Relaxed structures: Fd-3m YIr2(111) on Pm-3m MgAg(111)

3 cells of YIr2(111) on 4 of MgAg(111), with [11-2] along [10-1]; the film is strained by +1.0% and +1.0% in the plane and −0.6% along its normal. The learned potential PET-MAD placed the film on the substrate, for up to three pairs of terminations. DFT then relaxed up to 6 Å on each side of the interface, with the rest of the substrate held and the rest of the film rigid, and the same atoms of each slab alone.

The interface (28 Ag, 36 Ir, 28 Mg and 18 Y atoms), relaxed in r2SCAN+rVV10:
110
Lattice="9.2937 0 0 -4.6468 8.0486 0 0 0 38.4" pbc="T T F"
Ag 2.327 1.344 6.524
Ag 6.974 1.344 6.524
Ag 0.004 5.369 6.524
Ag 4.651 5.369 6.524
Mg 0.003 0.003 7.206
Mg 4.65 0.003 7.206
Mg -2.321 4.027 7.206
Mg 2.326 4.027 7.206
Ag 0.001 2.687 7.968
Ag 4.648 2.687 7.968
Ag -2.322 6.711 7.968
Ag 2.325 6.711 7.968
Mg 2.325 1.343 9.155
Mg 6.972 1.343 9.155
Mg 0.002 5.367 9.155
Mg 4.649 5.367 9.155
Ag 0.001 0.001 10.052
Ag 4.648 0.001 10.052
Ag -2.323 4.025 10.052
Ag 2.324 4.025 10.052
Mg 0.002 2.683 10.927
Mg 4.649 2.683 10.927
Mg -2.322 6.707 10.927
Mg 2.325 6.707 10.927
Ag 2.323 1.341 11.912
Ag 6.97 1.341 11.912
Ag 0 5.366 11.912
Ag 4.647 5.366 11.912
Mg 0 0 12.86
Mg 4.647 0 12.86
Mg -2.323 4.024 12.86
Mg 2.323 4.024 12.86
Ag 4.605 2.729 13.71
Ag 0.03 2.726 13.94
Ag 2.316 6.643 13.865
Ag -2.36 6.685 13.858
Mg 6.817 1.214 14.727
Mg 4.7 5.405 14.813
Mg 2.399 1.241 14.862
Mg -0.06 5.569 15.035
Ag 7.013 3.799 15.406
Ag 9.167 0.079 15.511
Ag 2.373 4.053 15.605
Mg 4.671 2.659 16.437
Mg -0.036 2.546 16.921
Mg 2.401 7.113 17.021
Mg -3.043 7.285 17.383
Ag -0.275 7.893 17.436
Ag 4.263 5.187 17.608
Ag 6.814 1.729 17.653
Ag 2.439 1.933 17.697
Ag 0.877 5.001 17.703
Mg -2.154 4.615 17.795
Mg 8.9 0.392 19.503
Mg 4.427 3.05 19.552
Ir 5.914 0.274 19.744
Ir 1.036 3.072 19.743
Ir 5.895 5.845 19.752
Mg -0.447 5.867 19.774
Y 2.701 5.73 20.316
Y 2.715 0.435 20.36
Y 7.453 3.032 20.465
Ir 2.727 3.07 21.838
Ir 7.383 0.374 21.945
Ir 5.071 1.71 21.88
Ir 5.053 4.432 21.906
Ir 5.062 7.096 21.931
Ir 0.413 1.736 21.95
Ir 0.442 4.419 21.994
Ir -1.948 5.749 22.015
Ir 0.426 7.11 21.982
Y 2.729 0.394 23.573
Y 7.364 3.065 23.618
Y 2.742 5.743 23.557
Ir 4.273 3.046 24.044
Ir 8.918 0.39 24.089
Ir -0.386 5.755 24.106
Y 5.825 0.374 24.603
Y 1.194 3.062 24.598
Y 5.807 5.748 24.611
Ir 1.185 0.381 26.24
Ir 3.511 1.722 26.239
Ir 8.155 1.727 26.246
Ir 5.831 3.064 26.24
Ir -1.135 4.405 26.239
Ir 3.508 4.41 26.246
Ir 1.185 5.747 26.24
Ir -1.138 7.093 26.246
Ir 3.511 7.088 26.239
Y 5.835 0.382 27.838
Y 1.188 3.065 27.838
Y 5.835 5.748 27.838
Ir 2.737 0.384 28.428
Ir 7.384 3.067 28.428
Ir 2.737 5.75 28.428
Y 8.932 0.382 28.799
Y 4.286 3.065 28.799
Y -0.361 5.748 28.799
Ir 4.325 0.379 30.523
Ir 6.594 1.69 30.529
Ir 1.943 1.759 30.53
Ir -0.322 3.062 30.523
Ir 1.947 4.373 30.529
Ir 6.59 4.442 30.53
Ir 4.325 5.745 30.523
Ir -2.7 7.056 30.529
Ir 1.943 7.125 30.53
Y 8.942 0.381 31.926
Y 4.296 3.063 31.926
Y -0.351 5.746 31.926

The strained slab of Fd-3m YIr2(111) alone (36 Ir and 18 Y atoms), relaxed in r2SCAN+rVV10:
54
Lattice="9.2937 0 0 -4.6468 8.0486 0 0 0 25.6" pbc="T T F"
Ir 5.797 0.35 6.775
Ir 1.15 3.033 6.775
Ir 5.797 5.716 6.775
Y 2.729 0.399 7.19
Y 7.376 3.082 7.19
Y 2.729 5.765 7.19
Ir 0.376 1.688 8.804
Ir 5.023 4.371 8.804
Ir 0.376 7.054 8.804
Ir 7.354 0.379 8.859
Ir 5.044 1.712 8.86
Ir 2.707 3.062 8.859
Ir 0.397 4.395 8.86
Ir -1.94 5.744 8.859
Ir 5.044 7.078 8.86
Y 2.715 0.372 10.457
Y 7.361 3.055 10.457
Y 2.715 5.738 10.457
Ir 8.908 0.372 10.989
Ir 4.261 3.055 10.989
Ir -0.385 5.737 10.989
Y 5.812 0.37 11.477
Y 1.166 3.053 11.477
Y 5.812 5.736 11.477
Ir 1.169 0.377 13.141
Ir 3.496 1.718 13.14
Ir 8.14 1.723 13.147
Ir 5.816 3.06 13.141
Ir -1.151 4.401 13.14
Ir 3.493 4.406 13.147
Ir 1.169 5.742 13.141
Ir -1.154 7.089 13.147
Ir 3.496 7.084 13.14
Y 5.819 0.378 14.738
Y 1.172 3.061 14.738
Y 5.819 5.744 14.738
Ir 2.721 0.38 15.329
Ir 7.368 3.063 15.329
Ir 2.721 5.745 15.329
Y 8.917 0.378 15.699
Y 4.27 3.061 15.699
Y -0.377 5.744 15.699
Ir 4.31 0.375 17.423
Ir 6.579 1.686 17.429
Ir 1.927 1.755 17.43
Ir -0.337 3.058 17.423
Ir 1.932 4.369 17.429
Ir 6.574 4.438 17.43
Ir 4.31 5.741 17.423
Ir -2.715 7.052 17.429
Ir 1.927 7.121 17.43
Y 8.927 0.376 18.827
Y 4.28 3.059 18.827
Y -0.367 5.742 18.827

The interface (28 Ag, 36 Ir, 28 Mg and 18 Y atoms), relaxed in r2SCAN+rVV10:
110
Lattice="9.2937 0 0 -4.6468 8.0486 0 0 0 40.32" pbc="T T F"
Mg 0.002 2.686 7.439
Mg 4.649 2.686 7.439
Mg -2.321 6.71 7.439
Mg 2.326 6.71 7.439
Ag 2.328 1.342 8.405
Ag 6.975 1.342 8.405
Ag 0.005 5.366 8.405
Ag 4.652 5.366 8.405
Mg 0.001 0 9.231
Mg 4.648 0 9.231
Mg -2.322 4.025 9.231
Mg 2.324 4.025 9.231
Ag -0.001 2.684 10.23
Ag 4.646 2.684 10.23
Ag -2.324 6.708 10.23
Ag 2.322 6.708 10.23
Mg 2.324 1.341 11.183
Mg 6.971 1.341 11.183
Mg 0.001 5.366 11.183
Mg 4.648 5.366 11.183
Ag 4.645 0 12.096
Ag 9.292 0 12.096
Ag 2.321 4.024 12.096
Ag 6.968 4.024 12.096
Mg 0 2.683 13.038
Mg 4.647 2.683 13.038
Mg -2.323 6.707 13.038
Mg 2.323 6.707 13.038
Ag 2.323 1.341 13.986
Ag 6.97 1.341 13.986
Ag 0 5.366 13.986
Ag 4.647 5.366 13.986
Mg -0.025 8.033 14.852
Mg 2.263 4.06 15.046
Mg 4.656 8.012 14.958
Mg -2.292 4.074 15.067
Ag 4.636 2.772 15.783
Ag -0.031 2.652 15.907
Ag 2.215 6.655 15.931
Ag -2.251 6.683 16.019
Mg 6.863 1.312 16.562
Mg 2.387 1.458 16.654
Mg 4.636 5.447 16.848
Mg -0.013 5.124 17.417
Ag -0.076 8.033 17.545
Ag 9.112 0.04 17.772
Ag 2.559 4.458 18.31
Ag -2.573 4.631 18.442
Mg 4.729 2.594 18.584
Ag 0.967 2.352 18.685
Mg 2.128 7.067 18.692
Mg -2.417 7.41 18.724
Ag 7.527 2.014 18.929
Ag 4.449 5.867 20.093
Ag 4.439 0.35 20.387
Ir 1.112 0.556 20.794
Mg -0.32 3.292 20.827
Ir 6.009 3.281 20.826
Ir 1.238 5.704 20.761
Y 2.849 3.169 21.253
Y 7.469 0.431 21.422
Y -1.905 5.885 21.38
Ir 2.775 0.488 22.845
Ir 5.094 1.829 22.903
Ir 5.084 4.517 22.923
Ir 2.782 5.813 22.882
Ir 0.446 7.177 22.89
Ir 0.481 1.826 23.035
Ir 5.083 7.192 22.954
Ir 7.391 3.135 23.067
Ir 0.463 4.536 23.06
Y 2.79 3.157 24.537
Y 7.395 0.464 24.604
Y -1.889 5.866 24.585
Ir 4.307 0.469 25.077
Ir -0.337 3.167 25.138
Ir 4.29 5.861 25.1
Y 1.227 0.477 25.602
Y 5.837 3.162 25.616
Y 1.223 5.845 25.61
Ir 5.859 0.475 27.254
Ir 3.536 1.821 27.26
Ir 8.186 1.816 27.254
Ir 1.212 3.158 27.254
Ir -1.11 4.504 27.26
Ir 3.539 4.499 27.254
Ir 5.859 5.84 27.254
Ir -1.108 7.181 27.254
Ir 3.536 7.187 27.26
Y 1.216 0.476 28.852
Y 5.862 3.159 28.852
Y 1.216 5.842 28.852
Ir 7.412 0.478 29.442
Ir 2.765 3.161 29.442
Ir -1.882 5.843 29.442
Y 4.314 0.476 29.813
Y -0.333 3.159 29.813
Y 4.314 5.842 29.813
Ir 9 0.473 31.537
Ir 1.975 1.784 31.543
Ir 6.618 1.853 31.544
Ir 4.353 3.156 31.537
Ir 1.971 4.536 31.544
Ir 6.622 4.467 31.543
Ir -0.294 5.839 31.537
Ir 1.975 7.15 31.543
Ir -2.676 7.219 31.544
Y 4.324 0.474 32.941
Y -0.323 3.157 32.941
Y 4.324 5.84 32.941

The interface (28 Ag, 36 Ir, 28 Mg and 18 Y atoms), relaxed in r2SCAN+rVV10:
110
Lattice="9.2937 0 0 -4.6468 8.0486 0 0 0 38.4" pbc="T T F"
Mg 0.002 2.686 6.735
Mg 4.649 2.686 6.735
Mg -2.321 6.71 6.735
Mg 2.326 6.71 6.735
Ag 2.328 1.342 7.7
Ag 6.975 1.342 7.7
Ag 0.005 5.366 7.7
Ag 4.652 5.366 7.7
Mg 0.001 0 8.527
Mg 4.648 0 8.527
Mg -2.322 4.025 8.527
Mg 2.324 4.025 8.527
Ag -0.001 2.684 9.526
Ag 4.646 2.684 9.526
Ag -2.324 6.708 9.526
Ag 2.322 6.708 9.526
Mg 2.324 1.341 10.478
Mg 6.971 1.341 10.478
Mg 0.001 5.366 10.478
Mg 4.648 5.366 10.478
Ag 4.645 0 11.391
Ag 9.292 0 11.391
Ag 2.321 4.024 11.391
Ag 6.968 4.024 11.391
Mg 0 2.683 12.334
Mg 4.647 2.683 12.334
Mg -2.323 6.707 12.334
Mg 2.323 6.707 12.334
Ag 2.323 1.341 13.282
Ag 6.97 1.341 13.282
Ag 0 5.366 13.282
Ag 4.647 5.366 13.282
Mg 6.966 3.994 14.029
Mg -0.012 0.047 14.3
Mg 4.655 0.034 14.331
Mg 2.319 4.011 14.264
Ag -2.327 6.648 14.978
Ag 2.335 6.733 15.146
Ag -0.073 2.756 15.247
Ag 4.678 2.703 15.256
Mg 2.266 1.349 16.103
Mg 0.109 5.453 16.123
Mg 4.578 5.452 16.072
Mg 7.022 1.181 16.476
Ag 6.93 4.033 16.58
Ag 2.372 3.996 17.186
Mg -2.262 6.721 17.594
Mg 4.712 2.668 18.247
Mg 0.034 2.749 18.259
Mg 2.421 6.616 18.298
Ag 0.005 0.043 18.57
Ag 4.785 0.004 18.595
Ag 4.741 5.315 18.803
Ag 2.359 1.354 18.851
Ag 0.093 5.372 18.885
Ag 6.99 3.958 19.178
Y 7.09 1.274 20.561
Y 2.463 3.992 20.574
Y -2.193 6.713 20.705
Ir 4.07 1.362 20.975
Ir 3.921 6.723 20.972
Ir -0.488 3.86 21.073
Y 0.889 1.322 21.724
Y 0.936 6.668 21.733
Y 5.538 3.969 21.795
Ir 5.559 1.304 23.208
Ir 3.256 2.635 23.192
Ir -1.401 2.656 23.233
Ir -1.382 5.303 23.183
Ir 3.25 5.347 23.182
Ir -3.757 6.677 23.181
Ir -1.379 8.039 23.17
Ir 3.251 8.004 23.216
Ir 0.921 3.991 23.268
Y 0.948 1.313 24.94
Y 0.935 6.679 24.941
Y 5.595 4.004 24.962
Ir 7.13 1.301 25.339
Ir 2.534 4.001 25.337
Ir -2.166 6.693 25.308
Y 4.041 1.311 25.908
Y -0.606 3.994 25.908
Y 4.041 6.676 25.908
Ir -0.623 1.308 27.538
Ir 6.375 2.633 27.548
Ir 1.734 2.672 27.546
Ir 4.024 3.991 27.538
Ir 1.728 5.316 27.548
Ir -2.913 5.355 27.546
Ir -0.623 6.674 27.538
Ir -2.919 7.999 27.548
Ir 1.734 8.038 27.546
Y 4.044 1.307 29.179
Y -0.603 3.99 29.179
Y 4.044 6.672 29.179
Ir 0.946 1.314 29.625
Ir 5.593 3.997 29.625
Ir 0.946 6.679 29.625
Y 7.139 1.304 30.495
Y 2.492 3.987 30.495
Y -2.155 6.67 30.495
Ir 2.522 1.299 31.717
Ir 4.809 2.634 31.72
Ir 0.152 2.666 31.727
Ir -2.125 3.982 31.717
Ir 0.162 5.317 31.72
Ir 4.799 5.349 31.727
Ir 2.522 6.665 31.717
Ir -4.485 8 31.72
Ir 0.152 8.032 31.727

The strained slab of Fd-3m YIr2(111) alone (36 Ir and 18 Y atoms), relaxed in r2SCAN+rVV10:
54
Lattice="9.2937 0 0 -4.6468 8.0486 0 0 0 25.6" pbc="T T F"
Y 7.13 1.31 7.217
Y 2.483 3.993 7.217
Y -2.164 6.676 7.217
Ir 4.029 1.308 7.661
Ir -0.618 3.99 7.661
Ir 4.029 6.673 7.661
Y 0.939 1.318 8.392
Y 5.585 4.001 8.392
Y 0.938 6.684 8.392
Ir 5.565 1.324 9.841
Ir 3.276 2.644 9.842
Ir 0.918 4.007 9.841
Ir -1.371 5.327 9.842
Ir -3.729 6.69 9.841
Ir 3.276 8.01 9.842
Ir -1.373 2.68 9.855
Ir 3.274 5.363 9.855
Ir -1.373 8.046 9.855
Y 0.94 1.319 11.58
Y 5.587 4.002 11.58
Y 0.94 6.685 11.58
Ir 7.132 1.316 11.958
Ir 2.485 3.999 11.958
Ir -2.162 6.682 11.958
Y 4.037 1.318 12.543
Y -0.61 4.001 12.543
Y 4.037 6.684 12.543
Ir -0.627 1.315 14.173
Ir 6.371 2.64 14.183
Ir 1.73 2.679 14.181
Ir 4.02 3.998 14.173
Ir 1.724 5.323 14.183
Ir -2.917 5.362 14.181
Ir -0.627 6.681 14.173
Ir -2.923 8.006 14.183
Ir 1.73 8.045 14.181
Y 4.039 1.314 15.814
Y -0.608 3.997 15.814
Y 4.039 6.679 15.814
Ir 0.942 1.321 16.26
Ir 5.588 4.004 16.26
Ir 0.942 6.686 16.26
Y 7.134 1.311 17.13
Y 2.488 3.994 17.13
Y -2.159 6.677 17.13
Ir 2.518 1.306 18.352
Ir 4.804 2.641 18.355
Ir 0.148 2.673 18.362
Ir -2.129 3.989 18.352
Ir 0.157 5.324 18.355
Ir 4.795 5.356 18.362
Ir 2.518 6.672 18.352
Ir -4.489 8.007 18.355
Ir 0.148 8.039 18.362
